Relaxed structures from a DFT study of these cases:
- an As dangling bond (backed by one Al, one Ga and one In) with O in place of the As near the interface of Al2O3 on As-terminated In0.5Ga0.5As(001)
- an As dangling bond (backed by one Al, one Ga and one In) near the interface of Al2O3 on As-terminated In0.5Ga0.5As(001)

They can include metastable forms and reference structures, such as a clean host or a free molecule. Learned potentials proposed many of the starting structures, and made any amorphous part.

A periodic cell (Al58As55Ga24H3In24O82), relaxed in r2SCAN:
246
Lattice="11.849 0 0 0 11.7451 0 -0.5169 -0.4714 31.2563" pbc="T T T"
As 0.948 0.738 0.212
As 7.935 2.058 0.234
As 4.132 4.696 0.192
As 8.109 7.723 0.253
As 10.628 4.797 0.396
H 5.237 5.718 0.408
As 0.649 6.467 0.483
As 3.466 9.337 0.621
As 9.587 9.684 0.651
In 11.79 2.73 1.578
In 5.779 8.699 1.571
Ga 2.642 11.445 1.609
In 5.708 2.923 1.687
Ga 8.506 -0.015 1.759
Ga 2.608 5.685 1.899
Ga 8.993 5.914 1.86
In 11.68 8.577 1.887
As 4.093 1.283 3.031
As 10.067 1.361 3.134
As 7.371 4.393 3.131
As 4.161 7.166 3.198
As 7.237 10.151 3.233
As 1.401 4.095 3.315
As 1.378 10.107 3.313
As 10.12 7.259 3.525
Ga 8.668 2.805 4.607
Ga 2.828 2.697 4.697
In 5.69 5.689 4.714
Ga 2.783 8.612 4.7
In 5.635 11.64 4.668
In 11.567 11.583 4.693
In 11.699 5.619 4.801
Ga 8.634 8.72 4.79
As 7.297 1.333 6.124
As 1.4 1.264 6.157
As 4.145 4.173 6.2
As 10.002 4.204 6.194
As 1.429 7.157 6.207
As 7.264 7.197 6.193
As 4.103 10.125 6.177
As 10.018 10.146 6.24
In 11.651 2.743 7.632
Ga 2.766 5.665 7.644
Ga 8.645 5.721 7.642
Ga 8.643 11.62 7.644
In 5.73 2.738 7.698
In 11.635 8.618 7.668
In 5.693 8.67 7.681
Ga 2.733 11.554 7.664
As 10.032 1.3 9.109
As 1.377 4.229 9.121
As 7.3 4.263 9.148
As 4.106 7.142 9.111
As 10.008 7.163 9.148
As 1.379 10.094 9.15
As 7.306 10.14 9.142
As 4.103 1.268 9.162
Ga 2.728 2.763 10.601
Ga 8.693 2.784 10.568
In 11.584 5.649 10.609
In 5.671 5.708 10.633
Ga 2.737 8.576 10.585
Ga 8.654 8.664 10.63
In 11.615 11.576 10.596
In 5.722 11.572 10.658
As 4.148 10.002 12.047
As 1.308 1.354 12.077
As 7.337 1.373 12.072
As 4.096 4.203 12.112
As 10.034 4.152 12.126
As 1.331 7.126 12.05
As 7.277 7.164 12.107
As 10.034 10.143 12.106
Ga 2.733 11.536 13.335
Ga 2.635 5.625 13.529
Ga 8.613 5.617 13.525
In -0.225 8.618 13.544
Ga 8.74 -0.019 13.555
In 5.796 2.834 13.614
In 11.571 2.719 13.742
In 5.709 8.589 13.674
As 4.078 1.254 14.791
As 9.938 7.107 14.917
As 1.382 10.21 14.868
As 3.969 7.048 15.009
As 7.425 10.245 14.966
As 1.354 4.197 15.184
As 7.316 4.291 15.219
As 9.996 1.288 15.34
Ga 2.788 8.799 16.313
In 5.455 11.379 16.251
Ga 8.767 8.719 16.399
Ga 2.723 2.472 16.474
In 11.507 5.749 16.504
In 5.495 5.635 16.642
In -0.139 11.464 16.688
Ga 8.575 2.802 16.858
As 6.543 7.929 17.536
As 0.728 7.923 17.558
As 2.102 0.512 17.81
As 4.551 3.396 17.797
As 4.642 9.56 17.909
As 10.629 9.411 18
O 7.582 1.944 18.11
As 9.998 4.526 18.283
H 1.075 7.623 19
Al 3.011 3.987 19.437
O 9.64 -0.168 19.602
O 1.42 4.712 19.732
Al 7.529 1.878 19.831
O 6.905 5.914 19.821
O 0.035 1.995 19.933
Al -0.141 3.78 19.864
Al 6.938 7.873 19.924
Al 8.658 5.741 19.983
Al 1.609 1.085 20.097
O 6.957 9.649 20.164
O 4.47 0.398 20.286
Al 10.408 1.107 20.425
O 8.779 7.522 20.387
Al 8.35 10.75 20.372
O 9.157 2.394 20.464
O 3.842 5.208 20.526
Al 5.632 10.891 20.522
O 7.126 0.281 20.582
O 6.171 2.839 20.618
Al 4.557 2.033 20.662
O 2.752 2.544 20.655
Al 5.502 5.767 20.87
Al 2.154 5.886 21.027
O 5.479 7.536 21.082
O 1.17 -0.08 21.297
O 2.653 7.566 21.385
O 11.184 3.878 21.587
O 8.784 4.989 21.602
O 0.412 6.418 21.585
Al 9.841 8.319 21.632
O -0.297 8.929 21.828
O 9.145 9.973 21.779
Al 9.354 3.332 21.986
Al 4.17 8.362 21.983
O 4.767 10.082 21.954
O 10.508 0.788 22.212
O 4.471 2.7 22.427
Al 6.238 3.333 22.388
O 6.275 5.144 22.388
Al 1.091 7.885 22.374
Al 0.669 10.432 22.359
O 2.024 4.794 22.475
O 7.841 2.585 22.64
Al 0.221 5.013 22.615
Al 2.752 3.213 22.664
Al 7.955 5.927 22.908
O 9.303 7.214 22.954
O 1.944 9.425 23.021
Al 9.751 10.936 23.136
Al 11.447 1.876 23.282
O 1.276 2.452 23.261
Al 4.819 11.011 23.524
O 5.92 0.771 23.682
O 10.131 3.017 23.653
O 4.129 7.75 23.687
O 11.412 10.781 23.778
O 8.491 0.071 23.972
Al 7.488 1.528 23.997
O 3.562 0.545 24.075
O 1.259 7.318 24.071
O 7.116 7.095 24.198
O 6.15 3.159 24.277
O -0.381 5.193 24.299
O 6.156 10.042 24.328
Al 4.669 1.969 24.384
O 8.342 4.887 24.376
Al 2.608 8.591 24.536
O 9.076 9.48 24.457
O 3.261 3.315 24.568
Al 8.834 7.762 24.591
Al 5.421 7.205 24.752
O 3.791 9.997 24.808
Al 9.984 4.303 24.872
Al 7.741 10.484 24.91
O 0.003 1.426 24.965
Al 6.701 4.634 25.074
Al 1.56 2.415 25.159
O 5.143 5.498 25.23
Al 0.848 6.094 25.301
Al -0.111 -0.256 25.361
Al 3.043 -0.273 25.628
O 7.914 1.675 25.798
Al 3.629 4.629 25.766
O 2.511 5.922 25.915
O 9.595 7.022 25.934
Al 5.344 9.873 25.946
O 1.374 10.76 25.9
O 2.479 1.323 26.245
O 4.966 1.976 26.222
O 1.017 3.709 26.202
O 5.35 8.114 26.286
O 2.268 8.461 26.297
O 9.884 3.47 26.427
O 10.351 0.064 26.46
Al 9.546 1.682 26.58
O 7.144 10.273 26.552
Al 6.572 2.34 26.749
O 6.83 4.104 26.728
O 4.431 11.121 26.849
O 0.33 6.72 26.889
Al 10.621 7.567 27.22
O 11.175 9.266 27.248
Al 1.169 9.578 27.315
O 3.545 3.869 27.415
Al 2.182 7.004 27.447
Al 3.526 2.049 27.495
Al 1.126 3.667 27.944
Al 5.234 7.637 28.02
Al 10.656 10.843 27.967
O 3.862 6.543 28.228
Al 7.716 10.036 28.22
Al 9.713 3.72 28.28
Al 6.774 4.855 28.324
O 9.398 1.945 28.353
O 6.919 2.049 28.42
O 6.613 6.592 28.396
O 8.416 8.48 28.368
O 0.498 11.147 28.353
O 1.875 2.144 28.588
O 1.801 8.462 28.637
Al 4.772 11.228 28.614
O -0.473 4.117 28.656
O 8.484 4.925 28.737
O 1.712 5.298 28.678
O 9.076 11.129 28.695
O 10.365 6.77 28.811
O 4.728 9.171 28.767
O 4.474 1.351 28.864
Al 3.64 4.901 28.945
O 6.57 11.191 28.971
Al 8.457 6.868 29.07
Al 8.018 0.818 29.185
O 5.438 4.115 29.204
O 3.004 11.051 29.178
Al 1.581 0.475 29.331
Al -0.055 5.746 29.314
Al 3.085 9.286 29.57
Al 5.678 2.367 29.685
H 9.486 9.437 30.478

A periodic cell (Al58As55Ga24H3In24O82, charge +1, net moment 1 μB), relaxed in r2SCAN:
246
Lattice="11.849 0 0 0 11.7451 0 -0.5169 -0.4714 31.2563" pbc="T T T"
As 0.945 0.751 0.227
As 7.931 2.059 0.223
As 4.126 4.689 0.182
As 8.141 7.707 0.265
As 10.631 4.819 0.388
H 5.212 5.734 0.391
As 0.648 6.49 0.437
As 9.586 9.696 0.641
As 3.991 9.923 0.645
In 11.786 2.764 1.579
In 5.736 2.966 1.671
In 5.961 8.611 1.713
Ga 8.52 0.007 1.753
Ga 2.615 11.655 1.751
Ga 2.574 5.667 1.854
Ga 9.027 5.926 1.885
In 11.671 8.585 1.868
As 4.144 1.381 3.103
As 10.073 1.391 3.127
As 7.39 4.425 3.127
As 4.106 7.209 3.133
As 1.399 4.121 3.324
As 1.403 10.111 3.278
As 7.306 10.2 3.299
As 10.146 7.289 3.54
Ga 8.685 2.837 4.62
Ga 2.845 2.773 4.739
In 5.713 5.755 4.678
Ga 2.799 8.661 4.717
In 11.596 11.623 4.675
In 5.659 11.669 4.709
In 11.716 5.652 4.822
Ga 8.691 8.762 4.836
As 7.322 1.374 6.138
As 1.421 1.298 6.152
As 10.017 4.232 6.2
As 4.174 4.257 6.196
As 1.453 7.195 6.21
As 7.279 7.24 6.188
As 4.12 10.153 6.189
As 10.075 10.192 6.257
In 11.667 2.769 7.643
Ga 8.655 5.749 7.648
Ga 8.674 -0.088 7.659
In 5.75 2.793 7.701
Ga 2.789 5.716 7.665
In 5.715 8.7 7.7
In 11.669 8.654 7.694
Ga 2.746 11.592 7.676
As 10.054 1.334 9.124
As 1.395 4.264 9.116
As 4.128 7.18 9.128
As 10.024 7.193 9.143
As 7.331 10.176 9.142
As 4.122 1.312 9.153
As 7.317 4.3 9.159
As 1.405 10.133 9.166
In 11.633 -0.139 10.616
Ga 2.744 2.797 10.607
Ga 8.708 2.816 10.581
In 11.598 5.678 10.613
Ga 2.759 8.612 10.606
Ga 8.674 8.693 10.638
In 5.74 -0.136 10.658
In 5.688 5.74 10.654
As 1.329 1.386 12.083
As 7.352 1.402 12.077
As 4.11 4.23 12.117
As 10.05 4.183 12.132
As 1.345 7.156 12.051
As 7.297 7.197 12.115
As 4.173 10.038 12.052
As 10.051 10.166 12.113
Ga 2.753 -0.182 13.343
Ga 8.628 5.644 13.537
Ga 2.646 5.654 13.535
Ga 8.752 0.003 13.563
In 5.806 2.858 13.622
In -0.212 8.638 13.557
In 5.729 8.62 13.687
In 11.585 2.745 13.75
As 4.094 1.277 14.801
As 9.952 7.13 14.931
As 1.399 10.233 14.87
As 3.985 7.075 15.01
As 7.441 10.271 14.98
As 1.365 4.224 15.187
As 7.325 4.314 15.222
As 10.009 1.308 15.339
Ga 2.8 8.82 16.321
In 5.478 11.415 16.272
Ga 8.782 8.744 16.416
Ga 2.729 2.497 16.475
In 11.515 5.765 16.518
In 5.502 5.654 16.647
In -0.128 11.48 16.689
Ga 8.578 2.812 16.857
As 6.556 7.945 17.542
As 0.745 7.939 17.563
As 2.113 0.532 17.807
As 4.554 3.415 17.801
As 4.659 9.581 17.917
As 10.648 9.431 18.014
O 7.572 1.942 18.093
As 9.998 4.523 18.281
H 1.101 7.648 19.005
Al 3.003 3.982 19.441
O 9.617 -0.186 19.599
O 1.409 4.7 19.74
Al 7.513 1.864 19.816
O 6.894 5.905 19.824
O 0.026 1.974 19.934
Al -0.147 3.76 19.864
Al 6.927 7.859 19.934
Al 8.649 5.73 19.98
Al 1.606 1.068 20.1
O 6.941 9.629 20.186
O 4.438 0.382 20.299
Al 10.393 1.089 20.416
O 8.772 7.508 20.388
Al 8.326 10.737 20.376
O 9.143 2.377 20.455
O 3.828 5.195 20.541
Al 5.602 10.868 20.507
O 7.097 0.268 20.559
O 6.157 2.825 20.615
Al 4.546 2.016 20.668
O 2.743 2.538 20.667
Al 5.489 5.752 20.874
Al 2.138 5.873 21.038
O 5.464 7.519 21.091
O 1.168 -0.1 21.298
O 2.633 7.551 21.405
O 11.174 3.854 21.588
O 8.775 4.971 21.597
O 0.395 6.403 21.602
Al 9.831 8.306 21.632
O -0.307 8.913 21.841
O 9.134 9.96 21.779
Al 9.341 3.312 21.977
Al 4.154 8.343 21.992
O 4.743 10.063 21.955
O 10.497 0.77 22.205
O 4.463 2.678 22.436
Al 6.229 3.316 22.384
O 6.267 5.127 22.392
Al 1.073 7.864 22.401
Al 0.664 10.414 22.361
O 2.007 4.775 22.485
O 7.829 2.565 22.634
Al 2.738 3.192 22.646
Al 0.204 4.991 22.618
Al 7.948 5.91 22.901
O 9.291 7.198 22.953
O 1.924 9.404 23.049
Al 9.747 10.929 23.126
Al 11.436 1.857 23.276
O 1.269 2.426 23.259
Al 4.804 10.99 23.52
O 10.116 2.993 23.647
O 5.909 0.748 23.685
O 4.112 7.733 23.701
O 11.405 10.776 23.778
O 8.481 0.05 23.967
Al 7.479 1.506 23.988
O 3.549 0.522 24.079
O 1.241 7.295 24.105
O 7.106 7.072 24.204
O 6.144 3.138 24.28
O -0.395 5.169 24.304
O 6.139 10.016 24.326
Al 4.657 1.95 24.373
O 8.334 4.87 24.37
O 9.066 9.46 24.467
O 3.249 3.297 24.567
Al 8.823 7.744 24.588
Al 2.592 8.567 24.559
Al 5.413 7.191 24.752
O 3.774 9.975 24.823
Al 9.97 4.28 24.86
Al 7.727 10.463 24.901
O -0.014 1.421 24.971
Al 1.552 2.405 25.149
Al 6.692 4.624 25.061
O 5.133 5.483 25.231
Al 0.84 6.045 25.32
Al -0.117 -0.266 25.358
Al 3.028 -0.29 25.63
O 7.913 1.656 25.789
Al 3.623 4.612 25.757
O 2.512 5.911 25.93
O 9.583 7.005 25.936
Al 5.33 9.858 25.943
O 1.358 10.745 25.924
O 2.462 1.309 26.244
O 4.955 1.953 26.219
O 1.016 3.713 26.191
O 5.344 8.099 26.291
O 2.255 8.447 26.338
O 9.878 3.453 26.418
O 10.346 0.043 26.461
O 7.127 10.269 26.549
Al 9.545 1.663 26.564
Al 6.566 2.325 26.724
O 6.824 4.089 26.718
O 0.322 6.68 26.922
O 4.416 11.102 26.858
Al 10.613 7.55 27.21
O 11.17 9.243 27.264
Al 1.155 9.563 27.338
O 3.541 3.85 27.409
Al 3.523 2.032 27.48
Al 2.183 6.974 27.459
Al 1.12 3.651 27.934
Al 5.237 7.613 28.016
Al 10.639 10.824 27.964
O 3.86 6.528 28.247
Al 7.695 10.032 28.215
O 9.391 1.93 28.343
Al 9.707 3.705 28.259
Al 6.769 4.825 28.315
O 6.908 2.034 28.401
O 6.61 6.564 28.398
O 8.376 8.474 28.381
O 0.475 11.125 28.383
O 1.86 2.13 28.584
O 11.368 4.11 28.642
Al 4.764 11.229 28.612
O 8.477 4.902 28.734
O 1.716 5.277 28.674
O 1.788 8.431 28.69
O 9.061 11.116 28.694
O 10.336 6.763 28.801
O 4.72 9.138 28.778
O 4.455 1.337 28.867
Al 3.64 4.875 28.935
Al 8.439 6.849 29.041
O 6.554 11.184 28.975
Al 8.015 0.815 29.166
O 5.431 4.096 29.202
O 2.985 11.03 29.169
Al 1.568 0.469 29.326
Al -0.061 5.751 29.256
Al 3.085 9.27 29.546
Al 5.674 2.348 29.667
H 9.463 9.434 30.461

A periodic cell (Al58As55Ga24H3In24O82), relaxed in HSE06:
246
Lattice="11.849 0 0 0 11.7451 0 -0.5169 -0.4714 31.2563" pbc="T T T"
As 0.947 0.74 0.215
As 7.947 2.07 0.238
As 4.153 4.71 0.192
As 8.112 7.732 0.268
As 10.635 4.798 0.391
H 5.252 5.739 0.41
As 0.642 6.467 0.483
As 3.458 9.327 0.628
As 9.585 9.681 0.662
In 11.795 2.734 1.575
In 5.778 8.71 1.568
Ga 2.648 11.45 1.606
In 5.707 2.926 1.681
Ga 8.509 -0.01 1.76
Ga 2.611 5.695 1.889
Ga 8.996 5.91 1.859
In 11.681 8.578 1.883
As 4.101 1.287 3.029
As 10.075 1.366 3.131
As 7.368 4.39 3.126
As 4.169 7.172 3.19
As 7.234 10.157 3.228
As 1.399 4.104 3.307
As 1.377 10.109 3.304
As 10.127 7.259 3.52
Ga 8.67 2.807 4.605
Ga 2.827 2.702 4.692
In 5.692 5.693 4.706
Ga 2.783 8.614 4.694
In 5.636 11.642 4.667
In 11.57 11.584 4.687
In 11.701 5.623 4.797
Ga 8.635 8.722 4.785
As 7.294 1.336 6.121
As 1.395 1.267 6.152
As 4.15 4.179 6.193
As 10.008 4.208 6.191
As 1.425 7.161 6.204
As 7.261 7.199 6.187
As 4.106 10.128 6.173
As 10.023 10.149 6.234
In 11.651 2.746 7.629
Ga 2.765 5.669 7.641
Ga 8.646 5.724 7.64
Ga 8.642 11.621 7.641
In 5.729 2.743 7.691
In 11.635 8.623 7.663
In 5.692 8.671 7.675
Ga 2.732 11.559 7.661
As 10.035 1.303 9.106
As 1.372 4.233 9.118
As 7.294 4.264 9.143
As 4.109 7.146 9.109
As 10.013 7.168 9.145
As 1.373 10.098 9.146
As 7.301 10.141 9.138
As 4.107 1.274 9.157
Ga 2.728 2.767 10.6
Ga 8.69 2.786 10.566
In 5.668 5.707 10.628
In 11.584 5.655 10.606
Ga 2.735 8.581 10.584
Ga 8.654 8.666 10.629
In 11.611 11.579 10.593
In 5.72 11.575 10.652
As 4.149 10.01 12.044
As 1.298 1.359 12.072
As 7.33 1.373 12.07
As 4.101 4.205 12.113
As 10.035 4.158 12.122
As 1.326 7.13 12.051
As 7.271 7.162 12.101
As 10.036 10.146 12.107
Ga 2.729 -0.2 13.329
Ga 2.635 5.628 13.531
Ga 8.608 5.617 13.523
In 11.622 8.621 13.545
Ga 8.735 -0.017 13.557
In 5.796 2.833 13.614
In 11.568 2.725 13.737
In 5.705 8.586 13.661
As 4.07 1.265 14.792
As 9.937 7.109 14.914
As 1.38 10.213 14.866
As 3.972 7.057 15.008
As 7.407 10.239 14.957
As 1.342 4.203 15.184
As 7.311 4.291 15.222
As 9.998 1.297 15.336
In 5.416 11.348 16.218
Ga 2.781 8.801 16.316
Ga 8.757 8.722 16.389
Ga 2.713 2.484 16.482
In 11.501 5.759 16.505
In 5.49 5.64 16.635
In -0.133 11.475 16.674
Ga 8.581 2.811 16.869
As 0.706 7.939 17.544
As 6.532 7.932 17.538
As 2.107 0.506 17.808
As 4.552 3.408 17.797
As 4.644 9.553 17.904
As 10.621 9.43 17.975
O 7.598 1.963 18.129
As 10.01 4.533 18.294
H 1.048 7.637 18.986
Al 3.022 3.989 19.454
O 9.648 -0.159 19.62
Al 7.539 1.881 19.844
O 1.433 4.712 19.752
O 6.915 5.929 19.835
O 0.042 1.999 19.945
Al -0.129 3.783 19.881
Al 6.941 7.881 19.929
Al 8.666 5.754 19.996
Al 1.61 1.079 20.1
O 6.964 9.658 20.17
O 4.483 0.396 20.293
Al 10.415 1.115 20.443
O 8.786 7.534 20.395
Al 8.358 10.758 20.38
O 9.166 2.401 20.48
O 3.854 5.211 20.54
Al 5.645 10.897 20.538
O 7.134 0.284 20.589
O 6.175 2.834 20.631
Al 4.565 2.026 20.678
O 2.767 2.54 20.664
Al 5.511 5.776 20.881
Al 2.168 5.885 21.045
O 5.485 7.543 21.092
O 1.159 -0.085 21.297
O 2.662 7.568 21.396
O 11.196 3.88 21.603
O 8.794 4.996 21.612
O 0.43 6.413 21.602
Al 9.834 8.329 21.648
O -0.299 8.921 21.84
O 9.151 9.985 21.789
Al 9.361 3.339 21.998
Al 4.176 8.369 21.994
O 4.777 10.088 21.968
O 10.515 0.797 22.228
O 4.479 2.699 22.438
Al 6.245 3.333 22.397
O 6.285 5.145 22.395
Al 1.098 7.885 22.38
Al 0.66 10.43 22.362
O 2.041 4.794 22.489
Al 0.241 5.008 22.631
O 7.848 2.592 22.653
Al 2.765 3.213 22.673
Al 7.96 5.924 22.919
O 9.283 7.225 22.962
O 1.941 9.429 23.022
Al 9.75 10.945 23.15
Al 11.458 1.887 23.285
O 1.286 2.463 23.267
Al 4.823 11.017 23.539
O 5.927 0.777 23.699
O 10.142 3.024 23.661
O 4.133 7.761 23.698
O 11.409 10.782 23.787
O 8.491 0.076 23.988
Al 7.492 1.537 24.01
O 3.574 0.548 24.089
O 1.265 7.325 24.076
O 7.111 7.077 24.225
O 6.158 3.165 24.287
O -0.369 5.197 24.313
O 6.151 10.047 24.343
Al 4.677 1.973 24.398
O 8.352 4.891 24.386
Al 2.607 8.599 24.539
O 9.06 9.483 24.46
O 3.269 3.316 24.574
Al 8.824 7.766 24.601
Al 5.414 7.205 24.766
O 3.79 10.002 24.817
Al 9.994 4.305 24.88
Al 7.735 10.49 24.918
O 0.024 1.426 24.958
Al 6.701 4.652 25.073
Al 1.574 2.415 25.163
O 5.133 5.499 25.234
Al 0.849 6.116 25.311
Al -0.102 -0.247 25.365
Al 3.05 -0.268 25.638
O 7.919 1.686 25.807
Al 3.62 4.63 25.775
O 2.507 5.926 25.927
O 9.604 7.047 25.939
O 1.378 10.767 25.908
Al 5.343 9.873 25.958
O 4.971 1.988 26.231
O 1.035 3.701 26.211
O 2.49 1.325 26.252
O 5.347 8.116 26.296
O 2.259 8.466 26.296
O 9.889 3.475 26.435
O 10.37 0.088 26.47
Al 9.544 1.694 26.595
O 7.143 10.271 26.559
Al 6.576 2.361 26.748
O 6.832 4.124 26.729
O 0.332 6.731 26.902
O 4.435 11.123 26.856
Al 10.622 7.582 27.23
O 11.178 9.28 27.258
Al 1.169 9.584 27.32
O 3.545 3.875 27.423
Al 3.531 2.055 27.502
Al 2.185 7.016 27.451
Al 1.139 3.67 27.949
Al 5.233 7.642 28.032
Al 10.667 10.859 27.972
O 3.86 6.55 28.237
Al 7.722 10.045 28.224
Al 9.717 3.731 28.291
Al 6.777 4.866 28.327
O 9.398 1.958 28.362
O 6.924 2.06 28.416
O 6.612 6.601 28.41
O 8.417 8.491 28.384
O 0.508 11.15 28.361
O 1.885 2.147 28.595
O 1.814 8.475 28.635
Al 4.779 11.237 28.617
O -0.466 4.123 28.653
O 8.485 4.936 28.738
O 1.716 5.298 28.688
O 9.08 11.141 28.689
O 10.366 6.777 28.814
O 4.736 9.177 28.775
O 4.482 1.358 28.868
Al 3.64 4.907 28.948
O 6.577 11.2 28.973
Al 8.458 6.879 29.081
Al 8.017 0.827 29.184
O 5.445 4.122 29.205
O 3.018 11.06 29.191
Al 1.592 0.479 29.338
Al -0.053 5.75 29.309
Al 3.093 9.295 29.576
Al 5.686 2.376 29.68
H 9.47 9.443 30.489

A periodic cell (Al58As55Ga24H3In24O82, charge +1, net moment 1 μB), relaxed in HSE06:
246
Lattice="11.849 0 0 0 11.7451 0 -0.5169 -0.4714 31.2563" pbc="T T T"
As 0.939 0.749 0.222
As 7.943 2.067 0.224
As 4.141 4.695 0.179
As 8.14 7.709 0.276
As 10.633 4.809 0.377
H 5.218 5.747 0.395
As 0.635 6.481 0.434
As 9.58 9.685 0.649
As 3.984 9.912 0.643
In 11.784 2.759 1.575
Ga 8.518 0.003 1.749
In 5.732 2.961 1.662
In 5.957 8.602 1.714
Ga 2.571 5.663 1.843
Ga 2.609 11.66 1.751
Ga 9.026 5.913 1.879
In 11.664 8.575 1.864
As 4.148 1.377 3.097
As 10.075 1.385 3.121
As 7.383 4.413 3.119
As 4.111 7.2 3.127
As 1.39 4.12 3.314
As 1.396 10.103 3.267
As 7.296 10.197 3.29
As 10.144 7.279 3.533
Ga 8.682 2.828 4.616
Ga 2.84 2.769 4.733
In 5.71 5.746 4.671
Ga 2.796 8.655 4.708
In 11.594 11.613 4.667
In 5.655 11.662 4.705
In 11.713 5.648 4.817
Ga 8.683 8.756 4.828
As 1.411 1.292 6.144
As 7.313 1.368 6.132
As 10.018 4.228 6.194
As 4.174 4.253 6.189
As 1.445 7.19 6.204
As 7.271 7.232 6.18
As 4.118 10.149 6.183
As 10.073 10.186 6.248
In 11.662 2.763 7.638
Ga 8.651 5.744 7.644
Ga 8.668 -0.095 7.653
In 5.744 2.787 7.692
Ga 2.783 5.711 7.66
In 11.663 8.65 7.686
In 5.709 8.693 7.692
Ga 2.74 11.588 7.672
As 4.122 1.308 9.147
As 10.052 1.329 9.117
As 1.385 4.259 9.112
As 4.126 7.177 9.123
As 10.024 7.19 9.138
As 7.321 10.168 9.136
As 7.307 4.293 9.151
As 1.394 10.128 9.16
In 5.734 -0.142 10.65
In 11.625 -0.144 10.61
Ga 2.739 2.793 10.603
Ga 8.701 2.81 10.577
In 5.681 5.731 10.645
In 11.594 5.676 10.608
Ga 2.752 8.609 10.602
Ga 8.668 8.687 10.634
As 1.337 7.151 12.05
As 4.17 10.037 12.047
As 1.315 1.384 12.075
As 7.341 1.394 12.072
As 4.11 4.225 12.116
As 10.048 4.182 12.125
As 7.286 7.187 12.105
As 10.048 10.161 12.111
Ga 2.744 -0.179 13.335
Ga 2.643 5.649 13.535
Ga 8.618 5.637 13.532
Ga 8.744 -0.002 13.56
In 5.803 2.85 13.62
In -0.217 8.635 13.553
In 11.578 2.746 13.742
In 5.72 8.609 13.671
As 4.082 1.282 14.799
As 9.947 7.125 14.923
As 1.394 10.228 14.863
As 3.985 7.075 15.008
As 7.419 10.258 14.966
As 1.351 4.223 15.185
As 7.318 4.307 15.223
As 10.008 1.31 15.331
In 5.434 11.375 16.233
Ga 2.79 8.815 16.32
Ga 8.769 8.738 16.399
Ga 2.717 2.502 16.481
In 11.507 5.768 16.515
In 5.495 5.651 16.64
In -0.123 11.486 16.669
Ga 8.582 2.814 16.865
As 0.72 7.948 17.547
As 6.541 7.941 17.54
As 2.116 0.518 17.803
As 4.554 3.417 17.801
As 4.657 9.568 17.908
As 10.638 9.444 17.98
O 7.589 1.956 18.111
As 10.009 4.525 18.289
H 1.07 7.656 18.989
Al 3.011 3.98 19.454
O 9.625 -0.181 19.615
Al 7.524 1.864 19.826
O 1.419 4.697 19.756
O 6.902 5.915 19.836
O 0.032 1.974 19.942
Al -0.138 3.76 19.877
Al 6.929 7.864 19.935
Al 8.656 5.739 19.989
Al 1.604 1.057 20.101
O 6.946 9.635 20.186
O 4.452 0.377 20.3
Al 10.399 1.092 20.43
O 8.777 7.517 20.393
Al 8.334 10.741 20.381
O 9.151 2.38 20.468
Al 5.616 10.872 20.522
O 7.106 0.268 20.567
O 6.161 2.817 20.624
O 3.838 5.195 20.55
Al 4.555 2.007 20.675
O 2.755 2.53 20.674
Al 5.498 5.757 20.881
Al 2.15 5.869 21.052
O 5.469 7.522 21.098
O 1.156 -0.109 21.297
O 2.641 7.55 21.412
O 11.185 3.852 21.6
O 8.785 4.974 21.603
O 0.412 6.394 21.614
Al 9.823 8.312 21.645
O 9.139 9.968 21.787
O -0.311 8.902 21.851
Al 9.348 3.315 21.986
Al 4.159 8.346 21.998
O 4.751 10.066 21.965
O 10.502 0.775 22.217
O 4.471 2.673 22.441
Al 6.235 3.313 22.389
O 6.276 5.123 22.396
Al 1.079 7.86 22.405
Al 0.654 10.407 22.362
O 2.023 4.77 22.493
O 7.835 2.568 22.643
Al 2.749 3.187 22.645
Al 0.223 4.984 22.629
Al 7.953 5.904 22.907
O 9.272 7.205 22.958
O 1.918 9.403 23.049
Al 9.744 10.935 23.136
Al 11.447 1.865 23.274
O 1.278 2.432 23.259
Al 4.806 10.992 23.532
O 5.915 0.75 23.698
O 10.126 2.995 23.651
O 4.115 7.741 23.706
O 11.401 10.774 23.785
O 8.479 0.052 23.979
Al 7.481 1.512 23.998
O 3.56 0.523 24.088
O 1.25 7.294 24.107
O 7.101 7.051 24.225
O 6.151 3.141 24.286
O -0.385 5.169 24.313
O 6.134 10.019 24.336
Al 4.663 1.952 24.381
O 8.344 4.87 24.375
O 9.049 9.46 24.465
O 3.256 3.295 24.569
Al 8.812 7.744 24.595
Al 2.59 8.571 24.558
Al 5.405 7.188 24.76
O 3.772 9.978 24.828
Al 9.978 4.277 24.863
Al 7.72 10.466 24.905
O 0.006 1.421 24.961
Al 1.566 2.405 25.147
Al 6.692 4.639 25.055
O 5.123 5.481 25.23
Al 0.844 6.055 25.326
Al -0.109 -0.257 25.359
Al 3.033 -0.287 25.635
O 7.915 1.663 25.795
Al 3.615 4.61 25.76
O 2.513 5.915 25.939
O 9.588 7.028 25.94
O 1.361 10.752 25.927
Al 5.328 9.855 25.95
O 2.471 1.311 26.246
O 4.958 1.964 26.224
O 1.034 3.71 26.191
O 5.339 8.097 26.295
O 2.245 8.45 26.333
O 9.883 3.453 26.422
O 10.363 0.064 26.467
Al 9.54 1.671 26.575
O 7.123 10.264 26.552
Al 6.568 2.345 26.72
O 6.825 4.106 26.714
O 0.325 6.686 26.929
O 4.42 11.105 26.858
Al 10.618 7.559 27.212
O 11.171 9.253 27.27
Al 1.154 9.568 27.337
O 3.539 3.855 27.414
Al 3.525 2.038 27.481
Al 2.186 6.984 27.459
Al 1.134 3.656 27.933
Al 5.238 7.615 28.021
Al 10.647 10.837 27.964
Al 7.696 10.039 28.216
O 9.39 1.941 28.349
Al 9.71 3.713 28.264
Al 6.772 4.832 28.314
O 3.859 6.535 28.254
O 6.911 2.047 28.395
O 6.61 6.569 28.404
O 8.368 8.483 28.401
O 0.483 11.126 28.386
O 1.868 2.131 28.585
O -0.474 4.114 28.632
Al 4.771 11.241 28.607
O 8.479 4.911 28.731
O 1.719 5.278 28.679
O 1.799 8.444 28.683
O 9.063 11.127 28.684
O 10.336 6.768 28.798
O 4.729 9.143 28.777
O 4.462 1.345 28.866
Al 3.64 4.881 28.934
Al 8.439 6.857 29.043
O 6.559 11.196 28.972
Al 8.013 0.823 29.161
O 5.435 4.103 29.2
Al -0.06 5.753 29.247
O 2.998 11.04 29.174
Al 1.575 0.472 29.326
Al 3.096 9.281 29.536
Al 5.679 2.357 29.66
H 9.45 9.431 30.469
